Relaxed structures from a DFT study of N on O's site in amorphous In-Ga-Zn oxide (In:Ga:Zn = 1:4:1)

They can include metastable forms and reference structures, such as a clean host or a free molecule. Learned potentials proposed many of the starting structures, and made any amorphous part.

A periodic cell (Ga48In12NO101Zn12, charge +1), relaxed in r2SCAN:
174
Lattice="12.8 0 0 0 12.8 0 0 0 12.8" pbc="T T T"
O 7.409 4.599 0.163
O 5.442 0.066 0.333
O 4.8 3.988 0.307
Zn 11.886 5.696 0.295
O 11.073 10.757 0.309
O 12.731 3.913 0.419
O 8.461 9.855 0.352
Ga 5.334 1.974 0.542
O 2.608 5.986 0.528
Ga 1.731 10.735 0.533
O 11.737 1.231 0.557
O 9.539 2.982 0.592
In 6.989 11.377 0.641
Zn 1.609 7.688 0.929
Ga 2.645 0.869 1.171
Zn 8.699 1.347 1.23
O 10.305 5.588 1.323
Ga 4.304 8.757 1.341
Zn 1.365 4.65 1.411
O 10.789 8.362 1.387
O 7.859 6.822 1.552
O 2.562 9.229 1.622
Ga 9.81 9.997 1.626
O 2.847 11.927 1.622
O 6.804 2.176 1.681
In 4.213 5.329 1.841
O 0.305 6.5 1.791
O 5.682 9.943 1.756
Ga 7.092 4.066 1.938
O 4.092 1.709 2.016
O 1.439 1.91 2.097
Ga 10.055 3.955 2.065
O 4.957 7.211 2.062
Ga 12.439 1.706 2.183
Ga 9.553 7.16 2.159
O 0.469 11.129 2.319
Zn 6.727 7.936 2.606
O 7.142 11.946 2.691
O 2.59 4.375 2.893
O 11.436 3.106 3.021
O 8.734 8.868 2.968
O 10.071 11.257 2.971
O 9.292 1.18 3.08
O 8.534 4.083 3.099
O 5.702 4.523 3.07
In 5.642 0.856 3.222
Ga 2.036 11.539 3.227
Ga 12.292 7.069 3.32
Ga 11.841 11.435 3.426
O 12.09 0.567 3.612
Ga 6.002 10.556 3.595
O 10.501 6.716 3.773
In 2.678 2.373 3.919
O 0.089 8.657 3.98
Ga 8.471 12.432 3.961
O 6.076 8.81 4.212
O 4.95 11.928 4.233
O 3.048 7.353 4.339
O 2.731 10.297 4.337
O 2.151 0.207 4.446
Ga 10.604 1.286 4.389
Zn 12.435 4.011 4.362
Zn 2.293 5.601 4.405
Zn 8.204 2.787 4.479
O 0.304 5.841 4.548
O 7.205 1.087 4.609
Ga 1.884 8.72 4.564
O 4.672 2.315 4.652
Ga 8.816 9.397 4.71
Ga 5.262 4.23 4.868
O 7.657 10.872 5.04
O 1.074 2.983 5.102
O 12.597 11.184 5.107
O 10.48 9.746 5.377
O 9.77 12.68 5.383
Ga 9.891 6.753 5.529
In 4.804 7.739 5.518
O 3.526 4.569 5.577
O 5.952 5.935 5.575
O 9.896 2.442 5.668
Ga 0.823 12.616 5.728
O 6.798 3.518 5.819
O 8.443 7.858 5.774
Ga 12.236 9.32 5.759
In 3.684 11.498 5.883
O 9.141 5.15 6.081
In 5.994 1.542 6.331
O 1.158 8.734 6.306
O 11.875 4.275 6.358
Ga 12.633 6.008 6.42
O 11.394 7.344 6.448
O 4.592 9.728 6.446
Ga 7.325 5.19 6.53
O 12.73 0.994 6.754
Zn 10.414 11.16 6.799
Ga 0.357 2.784 6.852
Ga 7.369 11.214 6.938
O 1.862 11.663 6.933
O 4.407 0.336 7.001
Ga 9.221 0.958 6.981
O 7.511 0.219 7.128
Ga 10.087 3.783 7.066
Ga 2.863 4.894 7.25
O 1.459 6.079 7.158
N 3.757 7.473 7.516
O 8.756 10.124 7.493
Ga 8.122 8.413 7.565
O 12.004 10.098 7.675
Ga 1.86 7.896 7.836
O 1.833 3.442 7.887
O 8.83 2.546 7.968
O 6.443 7.918 7.987
O 10.276 12.677 8.02
Ga 5.015 9.138 8.122
O 4.011 6.099 8.153
Ga 0.923 10.812 8.251
O 6.21 10.773 8.316
O 5.784 2.197 8.422
O 11.816 2.666 8.371
O 7.396 5.331 8.368
O 10.303 4.936 8.59
O 9.31 7.533 8.646
Ga 4.413 0.904 8.73
O 0.07 7.49 8.841
In 11.115 8.547 8.813
O 1.953 9.475 8.927
In 11.877 0.653 9.024
Zn 5.802 6.294 8.97
Ga 7.46 2.232 9.252
Ga 8.888 5.858 9.351
O 0.571 12.117 9.483
O 2.927 1.594 9.602
Ga 11.468 3.989 9.595
Ga 1.533 3.236 9.73
O 4.609 8.976 9.879
Ga 6.669 11.696 9.875
O 7.711 0.55 9.99
O 0.309 4.707 9.962
O 4.948 12.54 10.052
Ga 0.523 6.51 10.314
O 8.388 10.984 10.413
O 2.273 7.03 10.472
O 7.724 3.437 10.633
O 0.45 1.997 10.715
O 2.853 3.968 10.831
O 5.522 5.616 10.793
O 10.457 9.045 10.761
In 2.704 9.098 10.849
Zn 1.585 0.178 10.904
O 10.873 0.15 10.954
Ga 9.065 12.624 11.039
Ga 3.692 2.381 11.117
O 10.733 3.352 11.126
O 9.078 5.743 11.172
O 7.39 8.146 11.248
Ga 5.724 8.916 11.317
O 5.479 2.303 11.442
Ga 8.751 9.459 11.351
In 3.603 5.859 11.516
Ga 6.171 4.08 11.624
O 5.992 10.759 11.581
O 12.224 6.897 11.703
O 3.023 10.946 11.819
Ga 4.474 12.046 11.793
Ga 9.059 3.963 11.87
Ga 12.118 2.588 12.112
O 3.022 1.011 12.181
O 4.33 8.219 12.317
In 11.773 8.869 12.37
O 1.037 9.167 12.36
Zn 7.829 6.616 12.454
O 0.756 12.146 12.481
Ga 11.749 12.319 12.507
O 8.522 12.739 12.795

A periodic cell (Ga48In12NO101Zn12, charge +1), relaxed in HSE06:
174
Lattice="12.8 0 0 0 12.8 0 0 0 12.8" pbc="T T T"
O 7.409 4.596 0.156
O 5.435 0.059 0.325
O 4.815 3.986 0.326
Zn 11.889 5.715 0.314
O 11.072 10.768 0.303
O 12.732 3.929 0.433
O 8.462 9.887 0.356
O 11.756 1.237 0.549
Ga 5.324 1.964 0.541
O 2.627 5.987 0.524
Ga 1.748 10.733 0.518
O 9.535 2.989 0.583
In 6.982 11.386 0.643
Zn 1.614 7.694 0.919
Ga 2.642 0.868 1.17
Zn 8.681 1.359 1.224
O 10.312 5.595 1.342
Ga 4.312 8.756 1.328
Zn 1.374 4.671 1.412
O 10.775 8.374 1.368
O 7.872 6.84 1.542
O 2.574 9.234 1.603
Ga 9.811 10.005 1.625
O 2.828 11.93 1.622
O 6.788 2.17 1.679
In 4.22 5.326 1.838
O 0.316 6.515 1.805
O 5.683 9.941 1.752
Ga 7.076 4.054 1.925
O 4.093 1.692 2.015
O 4.95 7.207 2.048
O 1.438 1.901 2.107
Ga 10.049 3.957 2.056
Ga 12.437 1.707 2.182
Ga 9.557 7.173 2.159
O 0.461 11.121 2.336
Zn 6.72 7.927 2.606
O 7.122 11.945 2.693
O 2.603 4.377 2.893
O 11.428 3.104 3.014
O 8.738 8.867 2.975
O 10.075 11.244 2.98
O 9.266 1.169 3.076
O 8.521 4.066 3.076
O 5.703 4.529 3.071
In 5.62 0.848 3.229
Ga 2.026 11.536 3.226
Ga 12.301 7.056 3.34
Ga 11.838 11.438 3.435
O 12.068 0.57 3.602
Ga 5.988 10.55 3.584
O 10.505 6.732 3.773
In 2.668 2.368 3.92
O 0.097 8.638 4.005
Ga 8.444 12.433 3.965
O 6.054 8.809 4.207
O 4.94 11.919 4.229
O 2.716 10.304 4.346
O 2.135 0.205 4.44
Ga 10.579 1.276 4.372
Zn 12.429 3.976 4.382
Zn 2.296 5.597 4.407
O 3.042 7.358 4.366
Zn 8.187 2.783 4.466
O 7.177 1.089 4.601
O 4.655 2.318 4.649
O 0.298 5.811 4.551
Ga 1.885 8.726 4.587
Ga 8.821 9.405 4.709
Ga 5.254 4.234 4.863
O 7.656 10.87 5.04
O 1.09 2.982 5.119
O 12.58 11.186 5.121
O 10.482 9.73 5.39
O 9.752 12.684 5.373
Ga 9.894 6.768 5.524
In 4.796 7.743 5.525
O 3.531 4.578 5.588
O 5.944 5.943 5.574
O 9.885 2.441 5.651
Ga 0.829 12.603 5.733
O 6.784 3.523 5.814
O 8.449 7.868 5.78
Ga 12.236 9.313 5.768
In 3.69 11.489 5.885
O 9.132 5.164 6.066
In 5.986 1.545 6.325
O 1.159 8.75 6.323
O 11.875 4.249 6.38
Ga 12.632 5.985 6.418
O 11.404 7.321 6.436
Ga 7.317 5.196 6.516
O 4.586 9.725 6.455
O 12.745 0.988 6.75
Zn 10.416 11.151 6.799
Ga 0.379 2.767 6.87
Ga 7.373 11.222 6.933
O 1.871 11.651 6.933
O 4.416 0.33 6.994
Ga 9.219 0.958 6.967
Ga 10.062 3.796 7.035
O 7.511 0.226 7.106
O 1.454 6.085 7.157
Ga 2.86 4.906 7.251
N 3.762 7.465 7.522
O 8.751 10.129 7.489
Ga 8.135 8.415 7.57
O 12.003 10.089 7.692
Ga 1.865 7.899 7.836
O 1.842 3.459 7.902
O 8.844 2.543 7.959
O 6.46 7.928 8.012
O 10.284 12.685 7.997
O 4.011 6.118 8.137
Ga 5.026 9.136 8.122
Ga 0.929 10.807 8.253
O 6.219 10.781 8.31
O 5.796 2.184 8.41
O 11.903 2.638 8.423
O 7.406 5.346 8.351
O 10.3 4.904 8.58
O 9.337 7.534 8.635
Ga 4.422 0.898 8.723
In 11.128 8.555 8.844
O 0.064 7.489 8.854
O 1.94 9.466 8.942
In 11.87 0.631 9.017
Zn 5.803 6.284 8.969
Ga 7.469 2.223 9.241
Ga 8.903 5.858 9.331
O 0.572 12.125 9.469
O 2.941 1.589 9.592
Ga 11.471 3.975 9.591
Ga 1.518 3.252 9.738
O 4.612 8.995 9.876
Ga 6.678 11.696 9.869
O 7.727 0.543 9.972
O 0.297 4.72 9.973
O 4.963 12.543 10.048
Ga 0.519 6.519 10.328
O 8.392 10.985 10.416
O 2.271 7.031 10.493
O 7.713 3.418 10.633
O 0.487 2.017 10.761
O 2.853 3.962 10.831
O 5.5 5.596 10.79
O 10.457 9.048 10.775
In 2.714 9.095 10.848
O 10.873 0.142 10.949
Zn 1.573 0.196 10.904
Ga 9.064 12.623 11.043
Ga 3.682 2.372 11.107
O 10.743 3.353 11.128
O 9.068 5.726 11.15
O 7.394 8.161 11.263
Ga 5.729 8.927 11.311
Ga 8.752 9.471 11.364
O 5.462 2.31 11.452
In 3.591 5.842 11.509
Ga 6.166 4.074 11.629
O 6.003 10.765 11.575
O 12.235 6.918 11.721
O 3.036 10.94 11.812
Ga 4.482 12.041 11.78
Ga 9.055 3.951 11.853
Ga 12.132 2.608 12.121
O 3.024 1.015 12.186
O 4.34 8.233 12.307
Zn 7.84 6.611 12.448
In 11.778 8.887 12.376
O 1.037 9.174 12.355
O 0.759 12.134 12.473
Ga 11.757 12.325 12.502
O 8.499 12.751 12.786

A periodic cell (Ga48In12NO101Zn12, net moment 1 μB), relaxed in r2SCAN:
174
Lattice="12.8 0 0 0 12.8 0 0 0 12.8" pbc="T T T"
O 8.534 0.012 0.019
O 7.443 4.6 0.184
O 5.449 0.108 0.279
O 0.011 3.913 0.331
Zn 11.945 5.684 0.27
O 11.089 10.758 0.304
O 4.884 3.937 0.38
O 2.687 5.968 0.369
O 8.465 9.906 0.378
Ga 5.35 2.006 0.55
O 11.756 1.257 0.606
O 9.559 2.99 0.619
Ga 1.678 10.71 0.613
In 6.997 11.437 0.621
Zn 1.685 7.631 0.883
Ga 2.659 0.83 1.178
O 10.303 5.591 1.209
Zn 8.722 1.379 1.299
Zn 1.437 4.646 1.349
O 10.798 8.377 1.339
Ga 4.319 8.832 1.343
O 7.882 6.888 1.469
Ga 9.837 10.013 1.643
O 2.89 11.88 1.623
O 6.818 2.197 1.711
O 2.553 9.214 1.663
In 4.225 5.39 1.769
O 0.359 6.467 1.784
O 5.734 9.988 1.769
O 4.089 1.701 2.002
Ga 7.081 4.092 1.957
O 4.98 7.276 2.047
O 1.458 1.855 2.133
Ga 10.085 4 2.066
Ga 9.589 7.153 2.082
Ga 12.442 1.772 2.237
O 0.541 11.119 2.384
Zn 6.787 8.065 2.474
O 7.153 12.097 2.628
O 2.618 4.41 2.89
O 10.128 11.316 2.95
O 11.55 3.263 2.955
O 8.793 8.87 2.952
O 9.351 1.209 3.139
O 8.547 4.136 3.086
O 5.686 4.589 3.072
In 5.677 0.938 3.219
Ga 2.139 11.501 3.269
Ga 12.367 6.982 3.362
Ga 11.885 11.464 3.453
Ga 6.077 10.655 3.591
O 12.102 0.6 3.66
O 10.534 6.634 3.69
In 2.647 2.4 3.915
O 0.084 8.648 3.926
Ga 8.479 12.486 3.964
O 4.915 11.993 4.116
O 6.15 8.859 4.152
O 3.044 7.319 4.299
O 2.823 10.239 4.4
O 2.197 0.149 4.521
Ga 10.633 1.282 4.501
Zn 8.295 2.845 4.508
Zn 12.34 4.096 4.51
Zn 2.264 5.555 4.496
Ga 1.87 8.691 4.524
O 7.237 1.149 4.64
O 4.649 2.352 4.636
O 0.33 5.875 4.682
Ga 8.783 9.401 4.707
Ga 5.225 4.246 4.861
O 7.676 10.932 4.854
O 0.993 2.93 5.092
O 12.62 11.163 5.136
In 4.891 7.739 5.3
O 10.457 9.82 5.317
Ga 9.905 6.694 5.439
O 10.116 2.734 5.454
O 9.713 12.785 5.517
O 5.923 5.942 5.585
O 3.523 4.582 5.688
O 8.442 7.793 5.68
Ga 12.166 9.247 5.71
O 6.791 3.552 5.781
In 3.748 11.598 5.847
Ga 0.871 12.543 5.807
O 9.146 5.152 6.118
In 6.014 1.593 6.332
O 11.371 7.411 6.316
O 1.106 8.717 6.261
O 5.324 10.319 6.409
O 11.966 4.397 6.546
Ga 7.325 5.194 6.52
Ga 12.645 6.146 6.815
Zn 10.302 11.06 6.847
O 0.025 0.933 6.87
Ga 0.337 2.769 6.865
Ga 7.006 11.071 6.857
O 4.352 0.46 6.977
O 1.92 11.519 6.98
Ga 10.124 3.717 7.065
N 3.834 8.241 7.107
O 7.32 0.054 7.162
Ga 9.047 0.704 7.188
O 1.658 6.192 7.226
O 8.546 10.055 7.228
Ga 2.937 4.819 7.431
Ga 8.042 8.319 7.471
Ga 2.059 7.974 7.676
O 11.927 10.002 7.677
O 8.751 2.434 7.822
O 1.75 3.413 7.919
O 6.353 7.831 7.903
Ga 5.142 9.281 8.098
O 10.248 12.523 8.145
Ga 0.845 10.709 8.238
O 11.645 2.599 8.313
O 5.809 2.234 8.407
O 7.327 5.29 8.361
O 10.171 4.816 8.63
O 9.211 7.496 8.608
O 6.372 10.609 8.638
Ga 4.434 0.964 8.72
O 12.443 6.995 8.659
O 3.96 5.368 8.803
In 11.024 8.469 8.817
Zn 5.674 6.193 8.922
In 11.897 0.611 9.049
O 1.645 9.242 8.993
Ga 7.456 2.3 9.262
Ga 8.806 5.82 9.353
O 0.545 11.997 9.496
O 2.935 1.6 9.59
Ga 11.416 3.921 9.583
Ga 1.512 3.122 9.755
O 4.527 8.851 9.801
O 7.788 0.619 9.981
O 0.27 4.593 9.973
Ga 6.73 11.778 9.963
O 4.992 12.615 10.041
Ga 0.43 6.418 10.221
O 2.136 7.034 10.42
O 8.445 11.066 10.501
O 7.739 3.489 10.633
O 0.373 1.885 10.652
O 10.431 9.035 10.751
In 2.667 9.072 10.865
Zn 1.623 12.736 10.934
O 10.917 0.19 11.003
O 5.602 5.739 10.959
Ga 3.684 2.314 11.14
O 2.671 3.811 11.055
Ga 9.115 12.701 11.085
O 10.713 3.334 11.15
In 3.524 5.72 11.159
O 9.051 5.776 11.166
O 7.359 8.229 11.227
Ga 5.677 8.965 11.232
O 5.477 2.344 11.411
Ga 8.74 9.5 11.379
O 5.962 10.799 11.579
Ga 6.172 4.117 11.662
O 12.22 6.901 11.654
O 2.931 11.038 11.666
Ga 4.45 12.073 11.763
Ga 9.072 4.008 11.918
Ga 12.126 2.563 12.098
O 3.011 0.935 12.174
O 4.282 8.437 12.317
In 11.774 8.861 12.346
Zn 7.742 6.643 12.381
O 1.041 9.167 12.392
O 0.748 12.146 12.58
Ga 11.746 12.349 12.573

A periodic cell (Ga48In12NO101Zn12, net moment 1 μB), relaxed in HSE06:
174
Lattice="12.8 0 0 0 12.8 0 0 0 12.8" pbc="T T T"
O 8.501 0.024 0.007
O 7.449 4.598 0.181
O 5.422 0.092 0.258
O 0.016 3.911 0.323
Zn 11.939 5.681 0.278
O 11.109 10.757 0.317
O 4.93 3.932 0.438
O 2.712 5.955 0.357
O 8.467 9.948 0.387
O 11.786 1.258 0.584
Ga 5.33 1.985 0.556
O 9.556 2.984 0.601
In 6.978 11.449 0.629
Ga 1.532 10.655 0.782
Zn 1.696 7.605 0.862
Ga 2.648 0.787 1.16
O 10.302 5.591 1.222
Zn 8.692 1.39 1.291
Zn 1.448 4.655 1.329
O 10.785 8.382 1.33
Ga 4.3 8.854 1.361
O 7.891 6.909 1.465
Ga 9.838 10.016 1.648
O 2.85 11.839 1.628
O 6.792 2.181 1.717
O 2.526 9.173 1.717
In 4.23 5.397 1.77
O 0.359 6.466 1.78
O 5.722 9.998 1.78
Ga 7.044 4.074 1.941
O 4.076 1.653 1.997
O 4.972 7.284 2.013
O 1.459 1.816 2.139
Ga 10.067 3.992 2.05
Ga 9.591 7.157 2.087
Ga 12.442 1.772 2.224
Zn 6.776 8.066 2.471
O 0.543 11.094 2.458
O 7.126 12.104 2.634
O 11.536 3.253 2.939
O 2.626 4.405 2.877
O 8.797 8.872 2.956
O 10.132 11.305 2.959
O 9.323 1.199 3.13
O 8.524 4.113 3.055
O 5.684 4.611 3.083
In 5.655 0.933 3.233
Ga 2.163 11.527 3.313
Ga 12.377 6.972 3.365
Ga 11.867 11.471 3.502
O 12.076 0.603 3.643
Ga 6.067 10.653 3.598
O 10.541 6.643 3.688
In 2.64 2.4 3.898
O 0.094 8.633 3.937
Ga 8.45 12.496 3.971
O 4.901 11.989 4.125
O 6.12 8.858 4.151
O 3.052 7.324 4.318
O 2.823 10.251 4.429
O 2.194 0.159 4.545
Ga 10.608 1.29 4.473
Zn 8.287 2.857 4.505
Zn 12.342 4.084 4.499
Zn 2.27 5.555 4.483
Ga 1.879 8.698 4.516
O 7.216 1.157 4.637
O 4.632 2.363 4.624
O 0.338 5.856 4.662
Ga 8.804 9.414 4.702
O 7.673 10.927 4.843
Ga 5.219 4.25 4.862
O 0.998 2.924 5.083
O 12.614 11.183 5.173
In 4.896 7.724 5.304
O 10.478 9.823 5.312
O 10.119 2.743 5.436
Ga 9.911 6.692 5.433
O 9.699 0.001 5.502
O 5.928 5.941 5.594
O 3.527 4.603 5.697
O 8.465 7.806 5.677
Ga 12.171 9.224 5.716
O 6.782 3.553 5.777
Ga 0.889 12.542 5.841
In 3.762 11.597 5.875
O 9.148 5.156 6.115
In 6.024 1.596 6.328
O 11.389 7.397 6.297
O 1.118 8.737 6.256
O 5.33 10.335 6.435
O 11.977 4.398 6.545
Ga 7.329 5.188 6.52
Ga 12.638 6.142 6.842
Zn 10.325 11.057 6.85
O 0.077 0.944 6.907
Ga 0.35 2.776 6.857
Ga 7.015 11.071 6.86
O 4.369 0.472 6.969
O 1.936 11.511 7.002
O 7.331 0.053 7.15
Ga 10.137 3.709 7.059
N 3.854 8.25 7.102
Ga 9.058 0.7 7.185
O 1.649 6.216 7.237
O 8.555 10.06 7.208
Ga 2.928 4.839 7.43
Ga 8.058 8.325 7.461
Ga 2.074 7.994 7.654
O 11.926 9.976 7.694
O 8.759 2.432 7.807
O 1.743 3.44 7.917
O 6.377 7.83 7.898
Ga 5.171 9.271 8.111
O 10.285 12.541 8.119
Ga 0.843 10.693 8.242
O 11.63 2.603 8.294
O 5.836 2.245 8.387
O 7.335 5.299 8.357
O 10.175 4.809 8.622
O 9.226 7.507 8.601
O 6.402 10.596 8.643
Ga 4.456 0.992 8.707
O 12.416 6.993 8.675
O 3.943 5.397 8.8
Zn 5.679 6.186 8.932
In 11.024 8.476 8.853
O 1.651 9.229 8.991
In 11.913 0.628 9.054
Ga 7.474 2.298 9.251
Ga 8.822 5.827 9.333
O 0.517 11.98 9.492
O 2.962 1.634 9.558
Ga 11.421 3.914 9.574
Ga 1.508 3.126 9.747
O 4.545 8.819 9.804
Ga 6.768 11.785 9.943
O 7.83 0.619 9.955
O 0.267 4.606 9.962
O 5.057 12.655 10.011
Ga 0.422 6.426 10.228
O 2.118 7.051 10.473
O 8.47 11.07 10.498
O 0.341 1.912 10.613
O 7.717 3.462 10.645
O 10.423 9.033 10.773
In 2.676 9.091 10.866
Zn 1.655 12.566 10.948
O 10.921 0.182 11.005
O 5.57 5.712 10.966
Ga 3.652 2.296 11.139
O 10.713 3.345 11.143
O 2.66 3.806 11.056
In 3.503 5.705 11.123
O 9.035 5.759 11.145
Ga 9.121 12.704 11.095
Ga 5.676 8.984 11.239
O 7.354 8.245 11.259
O 5.435 2.355 11.438
Ga 8.732 9.515 11.397
O 2.966 11.088 11.459
O 5.99 10.812 11.56
Ga 6.161 4.109 11.682
O 12.221 6.911 11.663
Ga 4.481 12.072 11.697
Ga 9.059 3.995 11.899
Ga 12.129 2.573 12.082
O 2.976 0.93 12.165
O 4.261 8.532 12.329
Zn 7.758 6.637 12.383
In 11.768 8.857 12.354
O 1.036 9.181 12.427
O 0.751 12.09 12.618
Ga 11.755 12.347 12.564

A periodic cell (Ga48In12NO101Zn12, charge -1), relaxed in r2SCAN:
174
Lattice="12.8 0 0 0 12.8 0 0 0 12.8" pbc="T T T"
O 7.474 4.588 0.186
O 5.436 0.074 0.252
O 0.022 3.923 0.306
Zn 11.963 5.696 0.269
O 11.175 10.769 0.313
O 4.946 3.924 0.436
O 2.719 5.928 0.39
O 8.509 9.961 0.381
Ga 5.312 1.973 0.536
O 11.752 1.28 0.566
O 9.574 2.982 0.597
In 6.955 11.409 0.685
Zn 1.726 7.572 0.927
Ga 1.357 10.739 0.956
Ga 2.603 0.778 1.102
O 10.312 5.592 1.196
Zn 8.72 1.371 1.252
O 10.831 8.374 1.304
Zn 1.453 4.601 1.359
O 7.911 6.882 1.5
Ga 4.276 8.835 1.549
O 2.865 11.791 1.515
Ga 9.901 10.03 1.636
O 6.81 2.177 1.676
In 4.243 5.37 1.804
O 0.367 6.413 1.794
O 5.745 9.95 1.859
O 4.041 1.657 1.955
O 1.458 1.894 2.033
Ga 7.06 4.072 1.95
O 5.04 7.235 1.993
Ga 10.071 4.001 2.052
Ga 9.627 7.158 2.081
O 2.504 8.975 2.111
Ga 12.45 1.805 2.194
Zn 6.81 8.088 2.466
O 0.611 11.143 2.559
O 7.172 12.09 2.668
O 11.556 3.292 2.939
O 2.631 4.411 2.913
O 8.891 8.86 2.91
O 10.19 11.353 2.936
O 9.358 1.244 3.097
O 8.535 4.109 3.071
O 5.703 4.575 3.113
In 5.713 0.963 3.177
Ga 12.394 6.977 3.367
Ga 2.864 11.737 3.386
Ga 11.944 11.541 3.513
O 12.111 0.672 3.633
O 10.564 6.608 3.695
O 4.702 12.034 3.674
O 0.089 8.672 3.82
Ga 6.055 10.68 3.822
In 2.646 2.391 3.889
Ga 8.594 12.457 3.887
Ga 1.965 8.777 4.132
O 6.23 8.804 4.166
O 3.126 7.346 4.398
O 2.182 0.312 4.471
Ga 10.647 1.373 4.451
Zn 8.267 2.845 4.526
Zn 12.356 4.146 4.496
Zn 2.325 5.596 4.517
O 2.876 10.318 4.513
O 7.239 1.121 4.634
O 4.662 2.351 4.63
Ga 8.899 9.375 4.649
O 0.391 5.907 4.69
O 7.917 10.927 4.808
Ga 5.233 4.242 4.903
O 1.003 2.987 5.068
O 12.57 11.272 5.242
O 10.534 9.807 5.318
O 10.128 2.805 5.429
In 4.937 7.814 5.413
O 9.778 0.059 5.48
Ga 9.96 6.684 5.46
Ga 12.264 9.272 5.641
O 3.538 4.583 5.728
O 5.906 5.951 5.67
O 8.513 7.819 5.675
O 6.795 3.533 5.802
O 5.66 10.772 5.761
Ga 0.972 12.585 5.794
O 9.149 5.178 6.148
O 1.17 8.753 6.082
In 5.967 1.486 6.29
O 11.424 7.428 6.306
In 3.732 11.043 6.352
O 12.015 4.468 6.543
Ga 7.327 5.17 6.55
Ga 0.378 2.824 6.838
Ga 12.75 6.222 6.807
Ga 7.135 11.114 6.767
Zn 10.405 11.094 6.796
O 0.164 0.985 6.914
O 4.353 0.261 6.983
N 3.925 8.887 7.011
Ga 10.169 3.748 7.066
O 1.858 11.55 7.089
O 7.401 0.078 7.18
Ga 9.111 0.748 7.151
O 1.782 6.36 7.23
O 8.594 10.087 7.325
Ga 8.093 8.341 7.445
Ga 2.961 4.9 7.457
Ga 2.236 8.202 7.461
O 11.934 9.974 7.698
O 8.793 2.461 7.82
O 1.747 3.521 7.923
O 6.426 7.779 7.917
O 10.315 12.554 8.092
O 5.808 2.205 8.343
O 11.649 2.649 8.273
Ga 0.783 10.691 8.31
O 7.34 5.241 8.397
Ga 5.198 9.099 8.353
O 6.175 10.667 8.449
O 10.197 4.848 8.629
O 9.211 7.503 8.624
Ga 4.434 0.924 8.665
O 12.42 6.951 8.668
In 11.032 8.455 8.808
O 3.971 5.391 8.864
In 11.931 0.661 9.025
Zn 5.719 6.139 9.008
O 1.673 9.22 8.974
Ga 7.458 2.279 9.216
Ga 8.824 5.821 9.35
O 2.95 1.623 9.511
Ga 11.45 3.958 9.568
O 0.436 11.951 9.573
Ga 1.525 3.133 9.74
O 7.802 0.591 9.925
Ga 6.73 11.737 9.864
O 0.297 4.613 10.013
O 4.604 8.557 9.984
O 5.084 12.675 10.022
Ga 0.457 6.447 10.21
O 8.416 11.017 10.427
O 0.353 1.906 10.6
O 7.728 3.441 10.634
O 2.123 7.07 10.587
O 10.435 9.038 10.762
In 2.655 9.101 10.904
Zn 1.661 12.58 10.925
O 10.88 0.183 10.979
O 5.606 5.723 11.018
Ga 3.684 2.268 11.082
O 10.723 3.343 11.117
O 2.681 3.779 11.065
Ga 9.08 12.668 11.06
In 3.519 5.691 11.156
O 9.056 5.757 11.161
O 2.99 11.123 11.217
O 7.346 8.217 11.341
O 5.46 2.343 11.418
Ga 8.736 9.494 11.394
Ga 5.653 8.926 11.458
O 5.976 10.773 11.547
Ga 6.184 4.092 11.691
O 12.254 6.933 11.659
Ga 4.479 12.059 11.691
Ga 9.078 3.98 11.888
O 3.009 0.898 12.113
Ga 12.136 2.586 12.065
In 11.814 8.869 12.337
Zn 7.784 6.603 12.423
O 4.151 8.664 12.498
Ga 11.746 12.383 12.523
O 1.109 9.219 12.615
O 0.759 12.157 12.63
O 8.497 12.786 12.794
